Relaxed structures from a DFT study of interstitial H in amorphous InGaZnO4 of low density (4.75 g/cm³)

They can include metastable forms and reference structures, such as a clean host or a free molecule. Learned potentials proposed many of the starting structures, and made any amorphous part.

A periodic cell (Ga24HIn24O96Zn24, charge +1), relaxed in r2SCAN:
169
Lattice="13.9184 0 0 0 13.9184 0 0 0 13.9184" pbc="T T T"
O 4.174 0.524 0.025
O 6.353 2.195 0.115
O 1.52 6.229 0.292
In 0.173 4.45 0.433
Ga 10.342 10.747 0.433
O 12.227 11.496 0.423
O 9.785 12.567 0.506
O 0.631 0.247 0.61
O 5.827 11.849 0.649
O 13.25 8.659 0.704
In 0.355 10.467 0.794
O 11.514 0.715 0.939
O 8.993 2.651 0.939
In 6.049 0.167 1.01
O 6.663 5.182 1.117
O 10.456 7.097 1.304
O 12.909 2.951 1.374
In 7.029 10.384 1.361
Ga 13.243 1.156 1.525
Zn 7.303 3.386 1.543
O 4.624 7.832 1.668
In 10.842 2.881 1.772
In 0.577 7.352 1.856
O 7.46 8.459 1.862
O 2.471 12.392 1.948
Zn 9.796 13.907 1.923
O 13.431 5.615 1.994
O 1.89 9.105 2.142
O 10.381 10.07 2.182
O 7.792 0.336 2.327
Zn 11.68 5.988 2.409
In 6.353 6.741 2.447
Zn 12.025 11.5 2.394
O 13.868 11.131 2.735
In 9.346 8.031 2.755
Ga 3.583 8.786 2.817
O 7.862 11.425 3.01
O 5.338 13.315 3.021
O 10.697 4.447 3.102
Ga 3.906 12.193 3.058
O 13.505 0.597 3.242
O 10.715 12.565 3.243
O 4.572 10.42 3.311
O 10.36 1.404 3.377
O 7.271 3.239 3.462
In 0.888 12.906 3.497
Ga 7.084 12.991 3.528
O 8.237 6.282 3.612
Ga 9.573 11.032 3.688
O 13.833 7.977 3.808
Zn 0.76 9.658 3.765
O 5.456 5.724 4.028
In 8.451 1.735 4.125
O 10.917 6.981 4.058
Ga 9.804 5.486 4.284
In 11.835 0.037 4.446
O 9.142 9.287 4.369
O 3.535 8.102 4.524
O 2.764 12.668 4.518
Zn 12.212 8.166 4.752
In 7.069 4.688 4.921
Ga 5.274 9.966 5.02
O 7.723 13.827 5.031
O 13.387 12.63 5.08
O 6.309 8.427 5.215
O 1.305 10.268 5.513
O 9.866 11.492 5.483
O 6.834 10.893 5.639
In 4.997 6.794 5.728
Ga 7.891 9.284 5.672
O 9.105 4.723 5.775
Ga 2.632 11.56 5.941
O 12.074 9.597 5.977
O 10.746 0.509 6.126
O 7.658 2.381 6.111
Zn 9.316 13.165 6.144
O 3.996 10.357 6.238
Zn 13.397 11.076 6.177
In 2.533 8.668 6.311
O 6.372 5.528 6.719
Ga 10.538 10.263 6.655
In 6.857 0.665 6.957
O 9.047 9.216 7.128
O 5.405 12.997 7.052
O 3.772 7.319 7.255
Ga 6.753 11.736 7.289
In 8.852 3.51 7.407
O 2.319 12.137 7.634
O 8.116 12.951 7.641
Zn 11.199 0.97 7.874
O 13.648 11.197 8.06
Zn 3.878 13.077 8.11
O 10.691 11.351 8.242
O 1.943 9.076 8.263
H 9.942 11.975 8.258
O 10.146 2.398 8.46
Zn 6.444 5.472 8.618
O 6.839 10.421 8.565
Ga 1.396 10.776 8.636
O 6.148 1.285 8.759
Zn 8.63 9.76 8.904
Zn 3.594 8.25 9.022
O 7.76 3.86 9.142
Zn 12.478 12.219 9.139
O 12.282 0.227 9.201
O 5.137 4.219 9.41
Ga 6.29 2.849 9.696
O 3.653 13.884 9.793
O 4.232 9.857 10.018
O 7.246 6.611 10.065
Ga 5.891 10.538 10.149
Zn 5.654 0.068 10.195
O 4.47 6.971 10.173
O 0.609 2.089 10.265
Zn 9.859 2.888 10.301
Zn 2.415 1.334 10.367
O 1.708 11.081 10.42
Ga 12.786 1.433 10.494
O 9.532 9.752 10.517
O 9.971 4.921 10.579
O 12.531 11.21 10.805
O 6.136 12.233 10.8
O 11.803 2.918 10.857
In 3.959 5.016 10.865
O 1.992 5.632 10.928
Ga 5.938 7.551 11.048
Zn 2.723 12.612 10.957
Ga 8.41 5.654 11.109
O 3.139 2.924 11.197
O 5.93 1.811 11.29
O 6.7 9.234 11.263
Ga 10.856 10.793 11.258
In 1.122 3.792 11.362
Zn 0.237 10.593 11.607
In 11.723 4.856 11.694
Zn 3.161 10.034 11.667
O 8.937 2.034 11.82
O 10.216 12.421 11.823
O 13.853 8.643 11.888
O 2.015 0.205 12.06
O 12.937 0.512 12.123
In 8.592 8.972 12.206
O 7.555 4.493 12.284
O 13.661 5.093 12.319
In 1.274 7.058 12.291
O 3.74 11.785 12.437
Ga 7.342 1.56 12.52
O 11.555 6.912 12.478
O 8.747 6.957 12.533
O 2.865 8.417 12.611
Zn 5.602 12.214 12.679
O 4.629 4.423 12.809
O 5.722 6.997 12.813
Ga 0.617 1.077 12.883
In 4.388 2.33 12.857
O 10.881 9.632 12.857
Zn 8.592 12.513 12.88
Ga 12.386 8.432 12.988
O 7.123 13.691 13.008
Zn 9.12 3.482 13.129
O 1.172 11.39 13.169
O 1.072 2.836 13.258
Ga 6.2 5.256 13.292
In 11.596 13.267 13.255
O 10.629 4.604 13.544
Ga 10.171 6.406 13.603
O 8.454 10.453 13.655
Zn 4.143 7.699 13.759
In 2.559 12.961 13.851

A periodic cell (Ga24HIn24O96Zn24, charge +1), relaxed in HSE06:
169
Lattice="13.9184 0 0 0 13.9184 0 0 0 13.9184" pbc="T T T"
O 4.186 0.532 0.013
O 6.37 2.188 0.105
O 1.481 6.231 0.283
In 0.13 4.458 0.423
Ga 10.359 10.747 0.429
O 12.229 11.51 0.433
O 9.791 12.561 0.518
O 0.627 0.273 0.623
O 5.876 11.84 0.636
O 13.264 8.676 0.686
In 0.346 10.481 0.791
In 6.056 0.161 0.988
O 11.521 0.705 0.972
O 9.015 2.713 0.98
O 6.63 5.185 1.121
O 10.436 7.069 1.323
O 12.884 2.959 1.402
In 7.074 10.384 1.351
Ga 13.245 1.171 1.548
Zn 7.295 3.397 1.561
O 4.624 7.841 1.675
In 0.559 7.355 1.843
In 10.838 2.866 1.851
O 7.454 8.459 1.87
O 2.474 12.421 1.946
Zn 9.805 13.886 1.95
O 13.414 5.627 1.976
O 1.888 9.085 2.144
O 10.381 10.072 2.179
O 7.781 0.337 2.314
Zn 11.668 5.973 2.443
In 6.34 6.746 2.436
Zn 12.026 11.485 2.403
O 13.882 11.137 2.727
In 9.332 8.01 2.757
Ga 3.575 8.78 2.825
O 7.866 11.431 2.999
O 5.335 13.305 2.994
Ga 3.898 12.196 3.059
O 10.717 4.43 3.172
O 13.51 0.599 3.26
O 4.544 10.421 3.329
O 10.726 12.554 3.269
O 10.336 1.391 3.411
O 7.25 3.234 3.488
In 0.889 12.909 3.497
Ga 7.075 12.99 3.507
O 8.235 6.263 3.605
Ga 9.566 11.018 3.685
O 13.818 7.97 3.791
Zn 0.757 9.645 3.752
O 5.453 5.748 4.019
In 8.419 1.722 4.124
O 10.898 6.98 4.083
Ga 9.798 5.488 4.313
O 9.109 9.275 4.348
In 11.852 0.021 4.46
O 3.525 8.098 4.53
O 2.754 12.66 4.515
Zn 12.222 8.137 4.777
In 7.058 4.716 4.904
Ga 5.263 9.955 5.025
O 7.711 13.814 5.013
O 13.399 12.613 5.067
O 6.294 8.422 5.244
O 1.307 10.247 5.505
O 9.839 11.461 5.48
O 6.82 10.877 5.644
In 4.979 6.788 5.725
Ga 7.883 9.278 5.672
O 9.069 4.745 5.796
Ga 2.623 11.545 5.93
O 12.068 9.588 5.983
O 10.787 0.452 6.143
O 7.699 2.33 6.12
Zn 9.315 13.155 6.121
O 3.983 10.347 6.234
Zn 13.403 11.061 6.18
In 2.533 8.664 6.315
O 6.334 5.509 6.702
Ga 10.532 10.249 6.652
In 6.856 0.649 6.954
O 9.047 9.197 7.12
O 5.404 12.999 7.055
O 3.746 7.299 7.241
Ga 6.748 11.737 7.281
In 8.852 3.5 7.394
O 2.32 12.132 7.616
O 8.111 12.952 7.62
Zn 11.225 1.005 7.87
O 13.663 11.21 8.058
Zn 3.852 13.117 8.084
O 10.681 11.346 8.227
H 9.942 11.975 8.232
O 1.945 9.078 8.256
O 10.171 2.435 8.442
Zn 6.437 5.445 8.609
O 6.853 10.437 8.567
Ga 1.405 10.777 8.631
O 6.123 1.269 8.741
Zn 8.642 9.758 8.896
Zn 3.59 8.223 9.02
O 7.736 3.83 9.103
Zn 12.487 12.231 9.133
O 12.3 0.245 9.203
O 5.116 4.198 9.403
Ga 6.27 2.832 9.666
O 3.631 13.889 9.786
O 4.253 9.819 10.027
O 7.246 6.591 10.062
Ga 5.897 10.525 10.141
Zn 5.634 0.062 10.19
O 4.476 6.945 10.177
O 0.604 2.109 10.28
Zn 9.867 2.907 10.293
Zn 2.408 1.347 10.382
O 1.724 11.08 10.412
Ga 12.785 1.446 10.505
O 9.539 9.783 10.519
O 9.974 4.949 10.551
O 11.802 2.932 10.849
O 12.537 11.207 10.787
O 6.106 12.22 10.796
In 3.956 4.999 10.859
O 1.999 5.622 10.954
Ga 5.944 7.538 11.037
Zn 2.715 12.621 10.971
Ga 8.429 5.678 11.12
O 3.132 2.923 11.235
O 6.718 9.218 11.241
O 5.936 1.81 11.276
Ga 10.87 10.81 11.266
In 1.117 3.797 11.381
Zn 0.247 10.601 11.595
In 11.718 4.874 11.667
Zn 3.172 10.035 11.662
O 8.937 2.056 11.825
O 10.247 12.435 11.848
O 13.882 8.641 11.882
O 1.995 0.208 12.073
O 12.922 0.534 12.142
In 8.599 8.988 12.184
O 7.589 4.527 12.306
O 13.643 5.083 12.308
In 1.298 7.065 12.295
Ga 7.346 1.562 12.503
O 11.573 6.933 12.472
O 8.78 6.993 12.519
O 3.726 11.792 12.453
O 2.881 8.416 12.614
Zn 5.593 12.203 12.677
O 4.659 4.418 12.785
O 5.738 7.001 12.807
Ga 0.606 1.089 12.896
In 4.416 2.336 12.858
O 10.911 9.65 12.851
Zn 8.611 12.529 12.89
Ga 12.41 8.446 12.966
O 7.131 13.696 12.992
Zn 9.145 3.486 13.148
O 1.159 11.405 13.18
O 1.032 2.85 13.269
Ga 6.213 5.263 13.287
In 11.604 13.28 13.283
O 10.639 4.637 13.5
Ga 10.195 6.428 13.595
O 8.479 10.439 13.648
Zn 4.171 7.713 13.758
In 2.553 12.976 13.853

A periodic cell (Ga24HIn24O96Zn24, charge -1), relaxed in r2SCAN:
169
Lattice="13.9184 0 0 0 13.9184 0 0 0 13.9184" pbc="T T T"
O 1.541 6.191 0.344
In 0.165 4.418 0.497
Ga 10.368 10.686 0.484
O 12.221 11.49 0.484
O 6.004 11.919 0.537
O 5.904 2.276 0.59
O 9.78 12.487 0.604
O 0.507 0.218 0.755
O 13.242 8.636 0.754
In 0.301 10.475 0.794
In 6.197 0.24 0.9
O 11.404 0.753 0.981
O 8.841 2.666 1.014
O 6.712 5.264 1.104
O 10.396 7.084 1.326
In 7.044 10.405 1.349
O 12.801 2.985 1.4
Ga 13.124 1.196 1.6
Zn 7.113 3.4 1.615
O 4.625 7.854 1.658
In 10.71 2.918 1.772
In 0.605 7.342 1.878
O 7.453 8.494 1.895
O 2.461 12.405 1.895
O 13.424 5.623 2.032
Zn 9.771 13.89 1.975
O 1.892 9.122 2.122
O 7.827 0.314 2.332
O 10.386 10.059 2.252
Zn 11.657 5.994 2.394
In 6.363 6.772 2.462
Zn 12.001 11.474 2.468
O 13.863 11.136 2.744
In 9.34 8.072 2.795
Ga 3.58 8.802 2.806
O 5.3 13.323 2.912
O 7.818 11.438 3.035
Ga 3.877 12.224 3.032
O 10.688 4.467 3.131
O 13.417 0.656 3.32
O 4.548 10.442 3.303
O 10.698 12.568 3.273
In 0.823 12.961 3.445
O 10.339 1.428 3.457
O 7.296 3.288 3.523
Ga 7.012 13.013 3.513
O 8.234 6.328 3.643
Zn 0.774 9.671 3.747
O 13.912 7.954 3.845
Ga 9.515 11.081 3.758
O 5.463 5.736 4.026
In 8.403 1.705 4.15
O 10.926 7.006 4.052
Ga 9.796 5.521 4.297
O 9.097 9.32 4.407
In 11.743 0.024 4.529
O 3.493 8.075 4.491
O 2.705 12.682 4.473
Zn 12.257 8.148 4.723
In 7.085 4.716 4.969
Ga 5.283 10.013 5.01
O 7.494 13.912 5.003
O 13.356 12.627 5.057
O 6.287 8.46 5.237
O 1.283 10.28 5.496
O 9.853 11.535 5.524
In 4.981 6.821 5.705
O 6.815 10.916 5.658
O 9.118 4.841 5.831
Ga 7.879 9.304 5.752
O 12.091 9.586 5.916
Ga 2.604 11.579 5.909
O 7.691 2.448 6.129
O 3.957 10.358 6.192
Zn 13.375 11.085 6.155
O 10.781 0.419 6.297
In 2.499 8.671 6.27
Ga 10.553 10.227 6.627
O 6.344 5.576 6.725
In 6.773 0.71 6.853
Zn 9.664 12.886 6.895
O 5.285 12.996 6.989
O 3.718 7.3 7.216
O 9.05 9.235 7.168
Ga 6.68 11.807 7.274
In 8.916 3.532 7.394
O 2.258 12.13 7.604
O 7.955 13.081 7.676
Zn 11.331 1.086 7.945
O 13.587 11.19 8.04
O 10.554 11.407 8.136
Zn 3.805 13.088 8.1
O 1.91 9.063 8.223
O 10.403 2.639 8.39
O 5.861 1.37 8.567
Zn 6.46 5.484 8.614
O 6.934 10.549 8.583
Ga 1.333 10.759 8.601
Zn 8.888 10.347 8.827
Zn 3.596 8.231 8.962
O 7.748 3.83 9.084
Zn 12.264 12.124 9.064
O 12.291 0.196 9.274
O 5.103 4.248 9.355
Ga 6.237 2.854 9.583
O 3.603 13.814 9.819
O 4.276 9.827 9.911
Zn 5.639 0.075 10.015
H 7.997 0.132 10.145
O 7.238 6.571 10.085
Ga 5.921 10.558 10.124
Zn 10.058 2.975 10.246
O 4.451 6.971 10.169
O 0.673 2.023 10.316
O 1.697 10.985 10.388
Zn 2.458 1.27 10.508
O 9.544 9.865 10.539
Ga 12.848 1.385 10.562
O 10.043 4.979 10.566
O 11.987 2.972 10.84
O 12.531 11.178 10.775
O 6.011 12.271 10.764
In 3.973 4.997 10.867
O 1.989 5.547 10.955
Ga 5.935 7.556 11.022
Zn 2.72 12.504 10.951
Ga 8.45 5.638 11.104
O 6.114 1.814 11.181
O 3.21 2.855 11.299
O 6.676 9.245 11.253
Ga 10.886 10.81 11.347
In 1.149 3.708 11.447
Ga 7.843 0.925 11.481
Zn 3.193 9.89 11.548
Zn 0.225 10.538 11.586
O 9.203 2.088 11.722
In 11.725 4.814 11.809
O 13.847 8.578 11.923
O 10.221 12.422 11.924
O 1.938 0.081 12.123
In 8.58 8.971 12.129
O 12.91 0.513 12.217
O 7.578 4.51 12.279
In 1.261 6.974 12.32
O 13.693 5.066 12.391
O 3.72 11.585 12.391
O 8.759 6.97 12.507
O 11.562 6.838 12.594
O 2.861 8.33 12.572
Zn 5.481 12.438 12.633
In 4.691 2.301 12.806
O 4.719 4.449 12.756
O 5.757 7.054 12.808
O 10.931 9.604 12.896
O 7.322 13.797 12.926
Ga 0.603 0.99 13.014
Ga 12.388 8.377 13.035
Zn 8.555 12.377 13.02
Zn 8.916 3.326 13.159
O 1.119 11.361 13.156
O 1.026 2.769 13.339
Ga 6.247 5.314 13.279
In 11.554 13.273 13.338
O 4.423 0.19 13.503
O 10.502 4.535 13.568
Ga 10.099 6.351 13.641
Zn 4.16 7.699 13.747
O 8.503 10.377 13.667
In 2.643 12.814 13.784

A periodic cell (Ga24HIn24O96Zn24, charge -1), relaxed in HSE06:
169
Lattice="13.9184 0 0 0 13.9184 0 0 0 13.9184" pbc="T T T"
O 1.507 6.192 0.338
In 0.126 4.423 0.493
Ga 10.387 10.687 0.485
O 12.227 11.508 0.506
O 6.068 11.91 0.51
O 5.895 2.265 0.588
O 9.788 12.478 0.621
O 13.264 8.653 0.736
O 0.492 0.245 0.775
In 0.293 10.493 0.798
In 6.199 0.236 0.874
O 11.403 0.745 1.019
O 8.86 2.727 1.026
O 6.671 5.263 1.105
O 10.383 7.062 1.337
In 7.095 10.409 1.34
O 12.772 2.992 1.429
Ga 13.119 1.213 1.629
Zn 7.101 3.401 1.625
O 4.628 7.868 1.662
In 10.696 2.891 1.85
In 0.59 7.343 1.866
O 7.453 8.496 1.895
O 2.453 12.414 1.884
O 13.409 5.633 2.016
Zn 9.768 13.866 2.005
O 1.892 9.101 2.127
O 7.815 0.315 2.316
O 10.381 10.06 2.254
Zn 11.643 5.974 2.417
In 6.355 6.779 2.441
Zn 11.997 11.459 2.488
O 13.871 11.136 2.742
In 9.334 8.059 2.792
Ga 3.575 8.794 2.816
O 5.284 13.3 2.866
O 7.817 11.445 3.033
Ga 3.858 12.218 3.026
O 10.694 4.45 3.184
O 13.416 0.657 3.344
O 4.521 10.44 3.324
O 10.7 12.558 3.304
O 10.306 1.414 3.494
O 7.272 3.284 3.545
In 0.813 12.959 3.451
Ga 6.988 13.015 3.483
O 8.23 6.315 3.629
Zn 0.771 9.653 3.736
O 13.9 7.941 3.829
Ga 9.504 11.068 3.765
O 5.46 5.767 4.01
O 10.91 7.003 4.068
In 8.363 1.693 4.156
Ga 9.789 5.526 4.316
O 9.062 9.307 4.389
In 11.751 0.012 4.542
O 3.477 8.067 4.497
O 2.687 12.674 4.464
Zn 12.269 8.11 4.751
In 7.073 4.752 4.941
O 7.418 0.001 4.975
Ga 5.274 10.007 5.019
O 13.352 12.604 5.042
O 6.268 8.456 5.265
O 1.282 10.259 5.489
O 9.837 11.496 5.532
In 4.961 6.817 5.699
O 6.804 10.897 5.67
O 9.081 4.861 5.84
Ga 7.87 9.293 5.755
O 12.087 9.562 5.93
Ga 2.589 11.564 5.896
O 7.744 2.39 6.14
O 3.941 10.352 6.186
Zn 13.374 11.065 6.157
O 10.849 0.369 6.328
In 2.499 8.668 6.273
Ga 10.549 10.198 6.633
O 6.309 5.557 6.7
In 6.776 0.694 6.854
Zn 9.698 12.858 6.909
O 5.295 12.988 7.022
O 3.696 7.284 7.202
O 9.048 9.205 7.163
Ga 6.691 11.806 7.275
In 8.917 3.531 7.375
O 2.253 12.128 7.583
O 7.969 13.079 7.645
Zn 11.374 1.142 7.94
O 13.6 11.203 8.037
O 10.563 11.381 8.132
Zn 3.777 13.118 8.079
O 1.911 9.065 8.215
O 10.427 2.688 8.359
O 5.849 1.36 8.549
Zn 6.457 5.462 8.599
O 6.951 10.559 8.59
Ga 1.34 10.76 8.594
Zn 8.902 10.321 8.829
O 7.729 3.81 9.039
Zn 3.596 8.208 8.957
Zn 12.28 12.138 9.064
O 12.302 0.221 9.281
O 5.088 4.232 9.346
Ga 6.224 2.842 9.555
O 3.582 13.823 9.812
O 4.294 9.793 9.917
Zn 5.627 0.074 10.012
H 7.974 0.131 10.134
O 7.241 6.562 10.073
Ga 5.924 10.55 10.115
Zn 10.064 3.01 10.223
O 4.458 6.948 10.168
O 0.666 2.042 10.345
O 1.709 10.989 10.377
Zn 2.449 1.279 10.524
O 10.052 5.017 10.537
Ga 12.841 1.399 10.582
O 9.555 9.889 10.557
O 11.978 2.985 10.837
O 12.536 11.178 10.766
O 5.988 12.26 10.758
In 3.974 4.982 10.858
O 2 5.536 10.981
Ga 5.941 7.545 11.008
Zn 2.714 12.515 10.96
Ga 8.471 5.672 11.107
O 6.107 1.818 11.164
O 6.685 9.233 11.236
O 3.204 2.851 11.333
Ga 10.902 10.827 11.363
Ga 7.838 0.944 11.471
In 1.153 3.712 11.475
Zn 3.2 9.891 11.544
Zn 0.236 10.542 11.575
O 9.185 2.116 11.691
In 11.73 4.841 11.776
O 13.878 8.571 11.913
O 10.253 12.435 11.956
O 1.924 0.085 12.147
In 8.575 8.992 12.114
O 12.899 0.535 12.242
O 7.618 4.551 12.293
In 1.284 6.978 12.325
O 13.683 5.054 12.386
O 3.706 11.587 12.4
O 8.795 7.01 12.489
O 11.586 6.862 12.584
O 2.881 8.323 12.568
Zn 5.473 12.426 12.631
O 4.753 4.441 12.721
In 4.707 2.302 12.803
O 5.774 7.055 12.797
O 10.975 9.629 12.9
O 7.34 13.816 12.918
Ga 0.595 1.002 13.035
Ga 12.417 8.393 13.016
Zn 8.573 12.398 13.034
Zn 8.965 3.343 13.153
O 1.112 11.364 13.165
Ga 6.261 5.318 13.269
O 1.003 2.783 13.361
In 11.564 13.285 13.373
O 4.429 0.182 13.493
O 10.518 4.574 13.516
Ga 10.127 6.377 13.625
Zn 4.191 7.712 13.743
O 8.533 10.367 13.66
In 2.643 12.814 13.782

A periodic cell (Ga24HIn24O96Zn24, charge +1), relaxed in r2SCAN:
169
Lattice="13.9184 0 0 0 13.9184 0 0 0 13.9184" pbc="T T T"
O 4.189 0.517 0.034
O 6.353 2.188 0.125
O 1.524 6.246 0.263
In 0.177 4.459 0.415
O 12.238 11.511 0.446
Ga 10.351 10.736 0.454
O 0.645 0.257 0.632
O 9.796 12.555 0.552
O 13.257 8.674 0.691
O 5.82 11.856 0.665
In 0.332 10.497 0.772
O 8.998 2.641 0.939
In 6.067 0.166 1.041
O 11.524 0.718 0.986
O 6.641 5.17 1.122
O 10.448 7.093 1.296
O 12.914 2.96 1.357
In 7.021 10.38 1.371
Ga 13.262 1.172 1.545
Zn 7.31 3.386 1.533
O 4.608 7.797 1.652
In 10.847 2.86 1.775
In 0.581 7.365 1.831
O 7.435 8.445 1.868
O 2.494 12.408 1.948
O 13.436 5.628 1.97
Zn 9.818 13.874 1.975
O 1.905 9.105 2.136
O 10.414 10.06 2.195
O 7.813 0.326 2.39
Zn 11.679 5.98 2.389
Zn 12.037 11.474 2.427
In 6.34 6.724 2.455
O 13.895 11.143 2.732
In 9.327 8.003 2.751
Ga 3.607 8.826 2.764
O 7.882 11.438 2.986
Ga 3.934 12.207 3.05
O 10.713 4.435 3.09
O 5.362 13.336 3.053
O 4.616 10.44 3.245
O 13.531 0.629 3.264
O 10.745 12.549 3.292
O 10.368 1.399 3.407
O 7.253 3.211 3.443
In 0.912 12.925 3.486
O 8.238 6.236 3.603
Ga 7.095 12.965 3.584
Ga 9.574 11.01 3.688
O 13.854 7.975 3.791
Zn 0.77 9.662 3.753
O 10.916 6.966 4.044
In 8.443 1.715 4.11
O 5.455 5.726 4.058
Ga 9.816 5.465 4.278
O 9.103 9.274 4.329
In 11.861 0.048 4.464
O 3.72 8.281 4.54
O 2.791 12.679 4.51
Zn 12.205 8.18 4.695
In 7.077 4.654 4.912
Ga 5.215 9.844 4.965
O 13.428 12.652 5.08
O 7.715 13.815 5.11
O 6.367 8.413 5.289
O 1.357 10.265 5.493
O 9.732 11.46 5.487
O 6.775 10.909 5.57
Ga 7.927 9.331 5.705
O 9.125 4.659 5.753
In 5.076 6.787 5.783
O 12.068 9.673 5.831
Ga 2.665 11.575 5.933
O 10.757 0.505 6.149
O 7.568 2.435 6.072
Zn 13.421 11.082 6.153
Zn 9.38 13.13 6.218
In 2.577 8.705 6.324
O 4.066 10.418 6.274
O 6.407 5.474 6.738
Ga 10.577 10.303 6.666
In 6.663 0.762 6.84
O 5.292 13.06 6.981
O 9.076 9.229 7.126
O 3.779 7.324 7.243
Ga 6.499 11.683 7.192
In 8.836 3.477 7.398
O 2.282 12.144 7.615
O 7.959 13.016 7.617
Zn 11.219 0.923 7.913
O 13.616 11.169 8.039
Zn 3.796 13.115 8.121
O 10.565 11.345 8.204
O 1.96 9.092 8.267
O 10.052 2.286 8.459
H 8.229 12.989 8.544
Zn 6.469 5.444 8.637
O 6.938 10.592 8.571
Ga 1.359 10.784 8.629
O 6.174 1.244 8.758
Zn 8.923 10.242 8.799
Zn 3.602 8.265 9.028
Zn 12.253 12.084 9.037
O 7.758 3.826 9.141
O 12.287 0.165 9.222
O 5.135 4.19 9.402
Ga 6.29 2.824 9.698
O 3.646 13.891 9.81
O 4.284 9.895 9.957
O 7.224 6.572 10.088
Ga 5.958 10.544 10.14
Zn 5.623 0.063 10.229
O 4.463 6.973 10.166
O 0.597 2.079 10.268
Zn 9.844 2.869 10.29
Zn 2.395 1.335 10.377
O 1.722 11.07 10.407
Ga 12.778 1.393 10.496
O 9.963 4.904 10.569
O 9.487 9.895 10.561
O 11.791 2.895 10.816
O 12.525 11.22 10.794
O 6.18 12.246 10.817
In 3.963 5.008 10.855
O 1.996 5.626 10.92
Ga 5.935 7.545 11.047
Zn 2.694 12.613 10.974
Ga 8.419 5.657 11.125
O 3.141 2.918 11.191
O 5.932 1.793 11.293
O 6.668 9.233 11.29
Ga 10.864 10.837 11.308
In 1.123 3.786 11.355
Zn 3.206 10.036 11.611
Zn 0.232 10.618 11.588
In 11.719 4.834 11.675
O 8.93 2.025 11.823
O 13.866 8.658 11.877
O 10.232 12.475 11.869
O 2.021 0.213 12.073
O 12.938 0.542 12.162
In 8.583 8.995 12.177
O 7.568 4.493 12.302
O 13.654 5.073 12.301
In 1.288 7.075 12.263
O 3.754 11.786 12.421
Ga 7.344 1.552 12.537
O 11.575 6.91 12.466
O 8.762 6.978 12.516
O 2.892 8.427 12.566
Zn 5.613 12.218 12.692
O 4.633 4.409 12.798
O 5.715 6.98 12.807
Ga 0.627 1.089 12.906
In 4.38 2.322 12.865
O 10.896 9.639 12.876
Zn 8.604 12.508 12.927
Ga 12.396 8.437 12.971
O 7.135 13.69 13.045
Zn 9.13 3.475 13.129
O 1.172 11.415 13.157
O 1.105 2.845 13.265
Ga 6.198 5.247 13.292
In 11.606 13.286 13.293
O 10.629 4.61 13.527
Ga 10.184 6.417 13.584
Zn 4.137 7.689 13.739
O 8.458 10.448 13.673
In 2.578 12.957 13.852
